Relaxed point defects in Ca3Te2Sb2MgCd (R3m)

Each is one defect in a periodic cell, named by the atoms that it adds and removes. Nearby atoms may have rearranged, and its site needn't be the most stable one. Unless it was free, the lattice is the bulk crystal's, which may come from another functional.

One Te vacancy (Ca21Cd7Mg7Sb14Te13), relaxed in r2SCAN+rVV10:
62
Lattice="11.4588 3.9695 0 -13.7506 -15.8778 0 -13.7506 -5.2926 -14.8223" pbc="T T T"
Ca -20.627 -17.232 -14.801
Ca -16.077 -9.247 -14.802
Ca -9.141 -5.273 -14.802
Te -25.201 -19.844 -13.034
Te -18.338 -15.888 -13.032
Te -16.052 -11.905 -13.034
Te -11.457 -11.913 -13.034
Te -13.763 -7.941 -13.035
Te -9.169 -7.931 -13.035
Ca -22.878 -18.542 -11.27
Ca -6.881 -6.569 -11.271
Ca -4.626 -2.671 -11.27
Ca -16.044 -14.553 -11.239
Ca -13.752 -10.588 -11.241
Ca -9.168 -10.577 -11.24
Ca -11.468 -6.615 -11.242
Sb -20.625 -17.206 -9.415
Sb -13.74 -13.241 -9.412
Sb -11.461 -9.262 -9.399
Sb -6.877 -9.244 -9.416
Sb -9.165 -5.287 -9.418
Sb -4.594 -5.293 -9.417
Sb -2.31 -1.331 -9.417
Mg -18.339 -15.866 -8.402
Mg -13.763 -15.887 -8.402
Mg -11.459 -11.913 -8.394
Mg -9.167 -7.934 -8.395
Mg -4.576 -7.942 -8.4
Mg -6.878 -3.969 -8.392
Mg -2.3 -3.97 -8.396
Cd -13.751 -13.235 -6.48
Cd -9.167 -13.231 -6.479
Cd -11.459 -9.261 -6.471
Cd -6.877 -9.254 -6.485
Cd -4.583 -5.294 -6.481
Cd -2.301 -1.321 -6.487
Cd 2.287 -1.322 -6.481
Sb -13.758 -15.882 -5.453
Sb -6.879 -11.902 -5.457
Sb -4.585 -7.941 -5.452
Sb -2.294 -3.967 -5.455
Sb 4.581 -0.004 -5.454
Sb -11.462 -11.911 -5.449
Sb -9.168 -7.937 -5.449
Ca -11.459 -14.556 -3.607
Ca -9.174 -10.585 -3.602
Ca -4.588 -10.59 -3.606
Ca -6.877 -6.623 -3.6
Ca -2.297 -6.614 -3.605
Ca -0.001 -2.643 -3.599
Ca 6.874 1.324 -3.611
Te -9.154 -13.235 -1.793
Te -6.88 -9.283 -1.8
Te -2.295 -9.261 -1.812
Te -4.59 -5.28 -1.793
Te -0.019 -5.281 -1.801
Te 2.306 -1.312 -1.8
Te 9.152 2.641 -1.79
Ca -4.59 -7.944 -0.013
Ca -0.004 -7.934 -0.013
Ca 2.288 -3.968 -0.017
Ca 0.003 0.001 -0.011
